Relaxed structures: Pm-3m ScAl3(110) on P63/mmc YCuO2(11-22)

6 cells of ScAl3(110) on 2 of YCuO2(11-22), with [1-10] along [11-2-3]; the film is strained by +3.0% and −0.4% in the plane and −0.2% along its normal. The learned potential PET-MAD placed the film on the substrate, for up to three pairs of terminations. DFT then relaxed up to 6 Å on each side of the interface, with the rest of the substrate held and the rest of the film rigid, and the same atoms of each slab alone.

The interface (72 Al, 44 Cu, 88 O, 24 Sc and 44 Y atoms), relaxed in r2SCAN+rVV10:
272
Lattice="0 11.8803 0 -12.1896 0 0 0 0 43.2" pbc="T T F"
O -11.211 6.693 6.6
O -5.116 6.693 6.6
Cu -11.057 8.359 7.183
Cu -4.962 8.359 7.183
O -11.017 10.129 7.573
O -4.922 10.129 7.573
Y -6.253 5.588 7.831
Y -0.158 5.588 7.831
Y -9.15 11.124 7.912
Y -3.056 11.124 7.912
O -7.281 0.304 8.215
O -1.186 0.304 8.215
O -8.228 6.238 8.185
O -2.133 6.238 8.185
Cu -8.311 7.962 8.624
Cu -2.216 7.962 8.624
Cu -7.238 2.003 8.761
Cu -1.143 2.003 8.761
O -7.155 3.776 9.117
O -1.06 3.776 9.117
O -8.16 9.686 9.142
O -2.065 9.686 9.142
Y -6.099 10.678 9.348
Y -0.004 10.678 9.348
Y -9.087 4.872 9.578
Y -2.992 4.872 9.578
O -11.186 5.669 9.738
O -5.091 5.669 9.738
O -10.141 11.663 9.762
O -4.046 11.663 9.762
Cu -11.152 7.432 10.247
Cu -5.057 7.432 10.247
Cu -10.094 1.5 10.312
Cu -3.999 1.5 10.312
O -10.124 3.236 10.802
O -4.029 3.236 10.802
O -11.174 9.149 10.825
O -5.079 9.149 10.825
Y -12.173 4.115 11.106
Y -6.079 4.115 11.106
Y -9.145 10.121 11.16
Y -3.05 10.121 11.16
O -7.109 11.089 11.438
O -1.014 11.089 11.438
O -8.083 5.165 11.472
O -1.988 5.165 11.472
Cu -7.119 0.938 11.965
Cu -1.024 0.938 11.965
Cu -8.103 6.889 12.004
Cu -2.008 6.889 12.004
O -7.111 2.67 12.508
O -1.016 2.67 12.508
O -8.126 8.61 12.508
O -2.032 8.61 12.508
Y -9.142 3.648 12.811
Y -3.047 3.648 12.811
Y -6.095 9.588 12.811
Y 0 9.588 12.811
O -11.174 4.626 13.115
O -5.079 4.626 13.115
O -10.158 10.566 13.115
O -4.063 10.566 13.115
Cu -10.158 0.417 13.652
Cu -4.063 0.417 13.652
Cu -11.174 6.357 13.652
Cu -5.079 6.357 13.652
O -10.158 2.148 14.189
O -4.063 2.148 14.189
O -11.174 8.089 14.189
O -5.079 8.089 14.189
Y -6.095 3.127 14.492
Y 0 3.127 14.492
Y -9.142 9.067 14.492
Y -3.047 9.067 14.492
O -8.126 4.105 14.795
O -2.032 4.105 14.795
O -7.111 10.045 14.795
O -1.016 10.045 14.795
Cu -8.126 5.836 15.332
Cu -2.032 5.836 15.332
Cu -7.111 11.776 15.332
Cu -1.016 11.776 15.332
O -7.111 1.627 15.869
O -1.016 1.627 15.869
O -8.126 7.568 15.869
O -2.032 7.568 15.869
Y -9.142 2.606 16.172
Y -3.047 2.606 16.172
Y -6.095 8.546 16.172
Y 0 8.546 16.172
O -11.174 3.584 16.476
O -5.079 3.584 16.476
O -10.158 9.524 16.476
O -4.063 9.524 16.476
Cu -11.174 5.315 17.012
Cu -5.079 5.315 17.012
Cu -10.158 11.255 17.012
Cu -4.063 11.255 17.012
O -10.158 1.106 17.549
O -4.063 1.106 17.549
O -11.174 7.046 17.549
O -5.079 7.046 17.549
Y -6.095 2.085 17.853
Y 0 2.085 17.853
Y -9.142 8.025 17.853
Y -3.047 8.025 17.853
O -8.126 3.063 18.156
O -2.032 3.063 18.156
O -7.111 9.003 18.156
O -1.016 9.003 18.156
Cu -8.126 4.794 18.693
Cu -2.032 4.794 18.693
Cu -7.111 10.734 18.693
Cu -1.016 10.734 18.693
O -7.111 0.585 19.23
O -1.016 0.585 19.23
O -8.126 6.525 19.23
O -2.032 6.525 19.23
Y -9.142 1.563 19.533
Y -3.047 1.563 19.533
Y -6.095 7.503 19.533
Y 0 7.503 19.533
O -11.169 2.575 19.835
O -5.053 2.567 19.816
O -10.161 8.506 19.833
O -4.066 8.491 19.852
Cu -11.193 4.305 20.362
Cu -5.13 4.283 20.416
Cu -10.143 10.234 20.376
Cu -3.976 10.203 20.45
O -10.143 0.07 20.93
O -11.201 6.015 20.931
O -3.984 0.053 21.004
O -5.172 5.997 20.989
Y -6.051 1.042 21.166
Y -12.171 1.116 21.225
Y -3.13 6.938 21.215
Y -9.133 6.993 21.19
O -8.072 2.031 21.45
O -1.098 7.968 21.446
O -7.119 7.981 21.524
O -2.039 2.047 21.567
Cu -1.28 9.719 21.778
Cu -8.063 3.762 21.916
Cu -7.085 9.709 22.047
Cu -2.022 3.772 22.094
O -1.123 11.408 22.403
O -8.127 5.438 22.527
O -1.995 5.501 22.61
O -7.032 11.444 22.555
Y -9.016 0.645 22.942
Y -0.048 6.622 22.906
Y -3.015 0.604 22.964
O -5.041 1.636 23.057
Y -6.204 6.586 23.088
O -10.171 7.4 23.124
O -11.163 1.157 23.241
O -4.123 7.434 23.213
Cu -4.977 3.312 23.789
Cu -9.607 8.976 23.866
Y -11.773 10.955 23.93
Cu -4.19 9.062 24.311
Cu -11.543 2.647 24.403
Y -9.316 5.697 24.395
O -9.546 10.766 24.402
Y -6.084 0.135 24.466
O -5.013 5.04 24.489
Y -2.929 6.095 24.508
O -1.221 7.521 24.53
O -7.838 1.378 24.611
O -7.732 7.187 24.619
O -11.492 5.766 24.977
O -3.836 0.366 25.099
Cu -2.087 9.028 25.519
O -0.475 11.871 25.542
Al -12.002 4.413 26.106
Al -8.782 10.642 26.131
Sc -0.073 7.425 26.231
Al -3.767 10.708 26.185
Al -5.084 4.699 26.309
Sc -8.278 1.784 26.474
Sc -7.95 7.758 26.491
Sc -0.169 1.619 26.642
Sc -4.051 1.73 26.614
Cu -6.316 10.223 26.588
Al -0.393 10.479 26.745
Sc -4.455 7.923 26.755
Al -8.07 4.646 26.869
Al -2.253 6.159 27.785
Al -2.133 3.252 27.927
Al -10.281 9.095 27.858
Al -10.243 0.219 28
Al -6.236 0.356 27.991
Al -10.233 3.214 28.012
Al -10.128 6.164 27.953
Al -2.175 9.053 28.046
Al -6.215 3.096 28.119
Al -2.177 0.263 28.206
Al -6.242 6.159 28.206
Al -6.287 8.841 28.473
Sc -0.119 4.691 29.304
Al -0.109 7.629 29.324
Sc -4.16 4.646 29.446
Sc -8.231 10.588 29.43
Sc -4.253 10.588 29.352
Al -8.254 1.662 29.457
Al -4.182 1.71 29.487
Al -0.134 1.72 29.497
Al -8.348 7.601 29.506
Al -4.122 7.594 29.517
Sc -0.106 10.611 29.506
Sc -8.234 4.625 29.622
Al -10.26 0.206 30.887
Al -6.214 0.231 30.869
Al -2.178 0.2 30.916
Al -10.311 3.17 30.888
Al -6.192 3.154 30.93
Al -2.137 3.183 30.876
Al -2.128 6.14 30.867
Al -10.309 6.153 30.874
Al -6.197 6.154 30.94
Al -10.28 9.1 30.872
Al -2.158 9.11 30.889
Al -6.22 9.166 31.03
Sc -8.246 1.689 32.367
Sc -4.182 1.689 32.367
Sc -0.119 1.689 32.367
Al -8.245 4.659 32.358
Al -4.182 4.659 32.358
Al -0.119 4.659 32.358
Sc -8.246 7.629 32.367
Sc -4.182 7.629 32.367
Sc -0.119 7.629 32.367
Al -8.245 10.599 32.358
Al -4.182 10.599 32.358
Al -0.119 10.599 32.358
Al -10.275 0.216 33.814
Al -6.212 0.216 33.814
Al -2.149 0.216 33.814
Al -10.276 3.162 33.813
Al -6.213 3.162 33.813
Al -2.15 3.162 33.813
Al -10.275 6.156 33.814
Al -6.212 6.156 33.814
Al -2.149 6.156 33.814
Al -10.276 9.102 33.813
Al -6.213 9.102 33.813
Al -2.15 9.102 33.813
Sc -8.246 4.657 35.22
Sc -4.183 4.657 35.22
Sc -0.12 4.657 35.22
Sc -8.246 10.598 35.22
Sc -4.183 10.598 35.22
Sc -0.12 10.598 35.22
Al -8.246 1.688 35.413
Al -4.182 1.688 35.413
Al -0.119 1.688 35.413
Al -8.246 7.629 35.413
Al -4.182 7.629 35.413
Al -0.119 7.629 35.413
Al -10.277 0.292 36.602
Al -6.214 0.292 36.602
Al -2.151 0.292 36.602
Al -10.277 3.079 36.6
Al -6.214 3.079 36.6
Al -2.15 3.079 36.6
Al -10.277 6.232 36.602
Al -6.214 6.232 36.602
Al -2.151 6.232 36.602
Al -10.277 9.019 36.6
Al -6.214 9.019 36.6
Al -2.15 9.019 36.6

The strained slab of Pm-3m ScAl3(110) alone (72 Al and 24 Sc atoms), relaxed in r2SCAN+rVV10:
96
Lattice="0 11.8803 0 -12.1896 0 0 0 0 23.04" pbc="T T F"
Sc -8.263 1.67 6.522
Sc -4.2 1.67 6.522
Sc -0.137 1.67 6.522
Al -8.264 4.64 6.536
Al -4.2 4.64 6.536
Al -0.137 4.64 6.536
Sc -8.263 7.61 6.522
Sc -4.2 7.61 6.522
Sc -0.137 7.61 6.522
Al -8.264 10.58 6.536
Al -4.2 10.58 6.536
Al -0.137 10.58 6.536
Al -10.295 0.175 7.909
Al -6.232 0.175 7.909
Al -2.169 0.175 7.909
Al -10.295 3.165 7.908
Al -6.232 3.165 7.908
Al -2.168 3.165 7.908
Al -10.295 6.115 7.909
Al -6.232 6.115 7.909
Al -2.169 6.115 7.909
Al -10.295 9.105 7.908
Al -6.232 9.105 7.908
Al -2.168 9.105 7.908
Al -8.264 1.669 9.392
Al -4.2 1.669 9.392
Al -0.137 1.669 9.392
Sc -8.263 4.639 9.438
Sc -4.2 4.639 9.438
Sc -0.137 4.639 9.438
Al -8.264 7.609 9.392
Al -4.2 7.609 9.392
Al -0.137 7.609 9.392
Sc -8.263 10.579 9.438
Sc -4.2 10.579 9.438
Sc -0.137 10.579 9.438
Al -10.295 0.209 10.807
Al -6.231 0.209 10.807
Al -2.168 0.209 10.807
Al -10.295 3.127 10.806
Al -6.231 3.127 10.806
Al -2.168 3.127 10.806
Al -10.295 6.149 10.807
Al -6.231 6.149 10.807
Al -2.168 6.149 10.807
Al -10.295 9.067 10.806
Al -6.231 9.067 10.806
Al -2.168 9.067 10.806
Sc -8.263 1.668 12.29
Sc -4.2 1.668 12.29
Sc -0.137 1.668 12.29
Al -8.263 4.637 12.282
Al -4.2 4.637 12.282
Al -0.137 4.637 12.282
Sc -8.263 7.608 12.29
Sc -4.2 7.608 12.29
Sc -0.137 7.608 12.29
Al -8.263 10.577 12.282
Al -4.2 10.577 12.282
Al -0.137 10.577 12.282
Al -10.293 0.194 13.737
Al -6.23 0.194 13.737
Al -2.166 0.194 13.737
Al -10.294 3.141 13.737
Al -6.23 3.141 13.737
Al -2.167 3.141 13.737
Al -10.293 6.134 13.737
Al -6.23 6.134 13.737
Al -2.166 6.134 13.737
Al -10.294 9.081 13.737
Al -6.23 9.081 13.737
Al -2.167 9.081 13.737
Sc -8.264 4.636 15.143
Sc -4.201 4.636 15.143
Sc -0.138 4.636 15.143
Sc -8.264 10.576 15.143
Sc -4.201 10.576 15.143
Sc -0.138 10.576 15.143
Al -8.263 1.667 15.336
Al -4.2 1.667 15.336
Al -0.137 1.667 15.336
Al -8.263 7.607 15.336
Al -4.2 7.607 15.336
Al -0.137 7.607 15.336
Al -10.295 0.271 16.525
Al -6.232 0.271 16.525
Al -2.169 0.271 16.525
Al -10.294 3.057 16.523
Al -6.231 3.057 16.523
Al -2.168 3.057 16.523
Al -10.295 6.211 16.525
Al -6.232 6.211 16.525
Al -2.169 6.211 16.525
Al -10.294 8.998 16.523
Al -6.231 8.998 16.523
Al -2.168 8.998 16.523

The interface (72 Al, 44 Cu, 88 O, 24 Sc and 44 Y atoms), relaxed in r2SCAN+rVV10:
272
Lattice="0 11.8803 0 -12.1896 0 0 0 0 43.2" pbc="T T F"
O -11.211 6.693 6.561
O -5.116 6.693 6.561
Cu -11.057 8.359 7.143
Cu -4.962 8.359 7.143
O -11.017 10.129 7.534
O -4.922 10.129 7.534
Y -6.253 5.588 7.791
Y -0.158 5.588 7.791
Y -9.15 11.124 7.872
Y -3.056 11.124 7.872
O -8.228 6.238 8.145
O -2.133 6.238 8.145
O -7.281 0.304 8.175
O -1.186 0.304 8.175
Cu -8.311 7.962 8.585
Cu -2.216 7.962 8.585
Cu -7.238 2.003 8.721
Cu -1.143 2.003 8.721
O -7.155 3.776 9.077
O -1.06 3.776 9.077
O -8.16 9.686 9.102
O -2.065 9.686 9.102
Y -6.099 10.678 9.308
Y -0.004 10.678 9.308
Y -9.087 4.872 9.538
Y -2.992 4.872 9.538
O -11.186 5.669 9.698
O -5.091 5.669 9.698
O -10.141 11.663 9.722
O -4.046 11.663 9.722
Cu -11.152 7.432 10.207
Cu -5.057 7.432 10.207
Cu -10.094 1.5 10.272
Cu -3.999 1.5 10.272
O -10.124 3.236 10.762
O -4.029 3.236 10.762
O -11.174 9.149 10.785
O -5.079 9.149 10.785
Y -12.173 4.115 11.066
Y -6.079 4.115 11.066
Y -9.145 10.121 11.121
Y -3.05 10.121 11.121
O -8.083 5.165 11.433
O -1.988 5.165 11.433
O -7.109 11.089 11.398
O -1.014 11.089 11.398
Cu -7.119 0.938 11.925
Cu -1.024 0.938 11.925
Cu -8.103 6.889 11.964
Cu -2.008 6.889 11.964
O -7.111 2.67 12.468
O -1.016 2.67 12.468
O -8.126 8.61 12.468
O -2.032 8.61 12.468
Y -9.142 3.648 12.772
Y -3.047 3.648 12.772
Y -6.095 9.588 12.772
Y 0 9.588 12.772
O -11.174 4.626 13.075
O -5.079 4.626 13.075
O -10.158 10.566 13.075
O -4.063 10.566 13.075
Cu -10.158 0.417 13.612
Cu -4.063 0.417 13.612
Cu -11.174 6.357 13.612
Cu -5.079 6.357 13.612
O -10.158 2.148 14.149
O -4.063 2.148 14.149
O -11.174 8.089 14.149
O -5.079 8.089 14.149
Y -6.095 3.127 14.452
Y 0 3.127 14.452
Y -9.142 9.067 14.452
Y -3.047 9.067 14.452
O -8.126 4.105 14.755
O -2.032 4.105 14.755
O -7.111 10.045 14.755
O -1.016 10.045 14.755
Cu -8.126 5.836 15.292
Cu -2.032 5.836 15.292
Cu -7.111 11.776 15.292
Cu -1.016 11.776 15.292
O -7.111 1.627 15.829
O -1.016 1.627 15.829
O -8.126 7.568 15.829
O -2.032 7.568 15.829
Y -9.142 2.606 16.133
Y -3.047 2.606 16.133
Y -6.095 8.546 16.133
Y 0 8.546 16.133
O -11.174 3.584 16.436
O -5.079 3.584 16.436
O -10.158 9.524 16.436
O -4.063 9.524 16.436
Cu -11.174 5.315 16.973
Cu -5.079 5.315 16.973
Cu -10.158 11.255 16.973
Cu -4.063 11.255 16.973
O -10.158 1.106 17.51
O -4.063 1.106 17.51
O -11.174 7.046 17.51
O -5.079 7.046 17.51
Y -6.095 2.085 17.813
Y 0 2.085 17.813
Y -9.142 8.025 17.813
Y -3.047 8.025 17.813
O -8.126 3.063 18.116
O -2.032 3.063 18.116
O -7.111 9.003 18.116
O -1.016 9.003 18.116
Cu -8.126 4.794 18.653
Cu -2.032 4.794 18.653
Cu -7.111 10.734 18.653
Cu -1.016 10.734 18.653
O -7.111 0.585 19.19
O -1.016 0.585 19.19
O -8.126 6.525 19.19
O -2.032 6.525 19.19
Y -9.142 1.563 19.494
Y -3.047 1.563 19.494
Y -6.095 7.503 19.494
Y 0 7.503 19.494
O -11.184 2.526 19.798
O -5.051 2.596 19.763
O -10.137 8.448 19.811
O -4.076 8.495 19.788
Cu -11.16 4.265 20.255
Cu -5.092 4.309 20.343
Cu -10.149 10.181 20.303
Cu -4.096 10.229 20.296
O -10.144 0.028 20.821
O -11.15 5.975 20.802
O -4.093 0.068 20.871
O -5.133 6.002 20.959
Y -12.162 1.033 21.184
Y -6.123 1.169 21.166
Y -9.098 6.947 21.161
Y -3.086 6.992 21.158
O -8.188 1.959 21.515
O -2.06 1.991 21.509
O -7.075 7.923 21.532
O -1.022 7.942 21.48
Cu -8.111 3.69 21.971
Cu -2.083 3.722 22.004
Cu -7.039 9.682 21.969
Cu -1.055 9.684 21.999
O -6.965 11.448 22.4
O -8.045 5.391 22.548
O -2.05 5.452 22.519
O -1.138 11.432 22.552
Y -9.14 0.247 22.84
Y -3.141 0.463 22.776
Y -0.006 6.342 22.786
Y -6.09 6.469 23.044
O -11.106 1.456 23.109
O -10.172 7.181 23.128
O -4.082 7.442 23.106
O -5.097 1.539 23.151
Cu -10.303 8.954 23.41
O -10.538 10.688 23.586
Cu -4.852 3.113 24.114
O -11.37 4.819 24.322
Cu -7.863 9.108 24.342
O -4.081 10.915 24.263
Cu -11.625 2.8 24.421
Y -9.301 5.631 24.359
Y -2.859 6.135 24.445
Y -12.105 11.798 24.364
Cu -4.014 8.783 24.499
Y -6.039 11.87 24.478
O -4.793 4.958 24.558
O -0.862 7.234 24.648
O -7.63 7.27 24.651
O -8.022 10.93 24.729
O -1.696 11.426 25.841
Al -3.358 10.643 25.921
Cu -2.09 8.455 25.962
Al -11.963 4.677 26.13
Al -12.14 7.459 26.244
Al -4.56 4.674 26.402
Al -7.974 7.591 26.446
Al -8.179 1.862 26.544
Al -8.235 10.736 26.504
Al -4.225 1.941 26.557
Al -12.185 2.053 26.613
Al -4.27 7.739 26.714
Al -8.044 4.57 26.822
Al -0.404 10.242 26.775
Al -2.166 3.349 27.612
Al -10.157 9.124 27.587
Al -6.222 9.246 27.787
Sc -10.339 0.254 27.941
Sc -2.081 0.383 27.888
Al -10.2 3.283 27.891
Sc -6.107 0.282 27.986
Al -6.15 3.218 28.003
Sc -10.198 6.223 27.957
Sc -2.167 6.167 27.977
Sc -6.172 6.228 28.176
Al -2.251 9.111 28.201
Al -0.074 4.731 29.342
Al -0.088 7.7 29.35
Al -8.231 1.799 29.379
Al -4.127 1.8 29.393
Al -0.076 1.829 29.386
Al -4.152 4.721 29.436
Al -8.223 7.758 29.38
Al -8.23 10.722 29.382
Al -4.123 10.682 29.388
Al -0.154 10.68 29.425
Al -8.224 4.745 29.499
Al -4.16 7.686 29.508
Al -10.253 0.295 30.826
Al -2.119 0.305 30.823
Sc -2.108 3.279 30.833
Al -10.262 6.249 30.846
Sc -10.249 9.213 30.802
Sc -6.196 9.226 30.829
Al -6.186 0.303 30.852
Sc -10.259 3.271 30.883
Sc -6.183 3.264 30.896
Al -6.198 6.241 30.923
Al -2.097 6.213 30.858
Sc -2.129 9.18 30.944
Al -8.218 1.79 32.328
Al -4.155 1.79 32.328
Al -0.092 1.79 32.328
Al -8.219 4.747 32.325
Al -4.156 4.747 32.325
Al -0.092 4.747 32.325
Al -8.218 7.73 32.328
Al -4.155 7.73 32.328
Al -0.092 7.73 32.328
Al -8.219 10.687 32.325
Al -4.156 10.687 32.325
Al -0.092 10.687 32.325
Sc -10.251 0.298 33.704
Sc -6.188 0.298 33.704
Sc -2.125 0.298 33.704
Sc -10.251 6.238 33.704
Sc -6.188 6.238 33.704
Sc -2.125 6.238 33.704
Al -10.252 3.269 33.77
Al -6.189 3.269 33.77
Al -2.125 3.269 33.77
Al -10.252 9.209 33.77
Al -6.189 9.209 33.77
Al -2.125 9.209 33.77
Al -8.218 1.767 35.255
Al -4.155 1.767 35.255
Al -0.091 1.767 35.255
Al -8.219 4.775 35.255
Al -4.155 4.775 35.255
Al -0.092 4.775 35.255
Al -8.218 7.707 35.255
Al -4.155 7.707 35.255
Al -0.091 7.707 35.255
Al -8.219 10.716 35.255
Al -4.155 10.716 35.255
Al -0.092 10.716 35.255
Al -10.251 0.302 36.629
Al -6.187 0.302 36.629
Al -2.124 0.302 36.629
Sc -10.253 3.272 36.644
Sc -6.19 3.272 36.644
Sc -2.127 3.272 36.644
Al -10.251 6.243 36.629
Al -6.187 6.243 36.629
Al -2.124 6.243 36.629
Sc -10.253 9.213 36.644
Sc -6.19 9.213 36.644
Sc -2.127 9.213 36.644

The strained slab of Pm-3m ScAl3(110) alone (72 Al and 24 Sc atoms), relaxed in r2SCAN+rVV10:
96
Lattice="0 11.8803 0 -12.1896 0 0 0 0 23.04" pbc="T T F"
Al -8.163 1.845 6.511
Al -4.1 1.845 6.511
Al -0.037 1.845 6.511
Al -8.163 4.658 6.511
Al -4.1 4.658 6.511
Al -0.036 4.658 6.511
Al -8.163 7.785 6.51
Al -4.1 7.785 6.511
Al -0.036 7.785 6.511
Al -8.163 10.598 6.511
Al -4.1 10.598 6.511
Al -0.036 10.598 6.511
Al -10.195 3.252 7.68
Al -6.132 3.252 7.68
Al -2.068 3.252 7.68
Al -10.195 9.192 7.68
Al -6.132 9.192 7.68
Al -2.068 9.192 7.68
Sc -10.195 0.282 7.874
Sc -6.131 0.282 7.874
Sc -2.068 0.282 7.874
Sc -10.195 6.222 7.874
Sc -6.131 6.222 7.874
Sc -2.068 6.222 7.874
Al -8.163 1.788 9.286
Al -4.1 1.788 9.286
Al -0.036 1.788 9.286
Al -8.163 4.716 9.285
Al -4.099 4.716 9.285
Al -0.036 4.716 9.285
Al -8.163 7.728 9.286
Al -4.1 7.728 9.286
Al -0.036 7.728 9.286
Al -8.163 10.656 9.286
Al -4.099 10.656 9.286
Al -0.036 10.656 9.285
Al -10.194 0.282 10.732
Al -6.131 0.282 10.732
Al -2.068 0.282 10.732
Al -10.194 6.223 10.732
Al -6.131 6.223 10.732
Al -2.068 6.223 10.732
Sc -10.194 3.252 10.75
Sc -6.131 3.252 10.75
Sc -2.068 3.252 10.75
Sc -10.194 9.192 10.75
Sc -6.131 9.192 10.75
Sc -2.068 9.192 10.75
Al -8.162 1.775 12.209
Al -4.098 1.775 12.209
Al -0.035 1.775 12.209
Al -8.162 4.731 12.206
Al -4.099 4.731 12.206
Al -0.036 4.731 12.206
Al -8.162 7.715 12.209
Al -4.098 7.715 12.209
Al -0.035 7.715 12.209
Al -8.162 10.671 12.206
Al -4.099 10.671 12.206
Al -0.036 10.671 12.206
Sc -10.195 0.283 13.585
Sc -6.131 0.283 13.585
Sc -2.068 0.283 13.585
Sc -10.195 6.223 13.585
Sc -6.131 6.223 13.585
Sc -2.068 6.223 13.585
Al -10.195 3.253 13.652
Al -6.132 3.253 13.652
Al -2.069 3.253 13.652
Al -10.195 9.194 13.652
Al -6.132 9.194 13.652
Al -2.069 9.194 13.652
Al -8.161 1.751 15.136
Al -4.098 1.751 15.136
Al -0.035 1.751 15.136
Al -8.162 4.76 15.136
Al -4.099 4.76 15.136
Al -0.035 4.76 15.136
Al -8.161 7.692 15.136
Al -4.098 7.692 15.136
Al -0.035 7.692 15.136
Al -8.162 10.7 15.136
Al -4.099 10.7 15.136
Al -0.035 10.7 15.136
Al -10.194 0.287 16.51
Al -6.131 0.287 16.51
Al -2.067 0.287 16.51
Sc -10.196 3.257 16.525
Sc -6.133 3.257 16.525
Sc -2.07 3.257 16.525
Al -10.194 6.227 16.51
Al -6.131 6.227 16.51
Al -2.067 6.227 16.51
Sc -10.196 9.197 16.525
Sc -6.133 9.197 16.525
Sc -2.07 9.197 16.525
